Relaxed structures from a DFT study of gaseous YOCl; name: chlorooxoyttrium

They can include metastable forms and fragments. An ion may have rearranged or come apart. Learned potentials proposed many of the starting structures.

The neutral form of YOCl (1 Cl, 1 O and 1 Y atoms, singlet), relaxed in ωB97X-D3(BJ):
3
pbc="F F F"
Y -0.556 0.23 -0.416
O -0.86 -1.536 -0.266
Cl 1.416 1.306 0.682

The cation of YOCl (1 Cl, 1 O and 1 Y atoms, charge +1, doublet), relaxed in ωB97X-D3(BJ):
3
pbc="F F F"
Y -0.671 0.393 -0.307
O -0.687 -1.604 -0.207
Cl 1.358 1.21 0.515

The anion of YOCl (1 Cl, 1 O and 1 Y atoms, charge -1, doublet), relaxed in ωB97X-D3(BJ):
3
pbc="F F F"
Y -0.621 0.213 -0.448
O -0.798 -1.596 -0.169
Cl 1.419 1.384 0.617
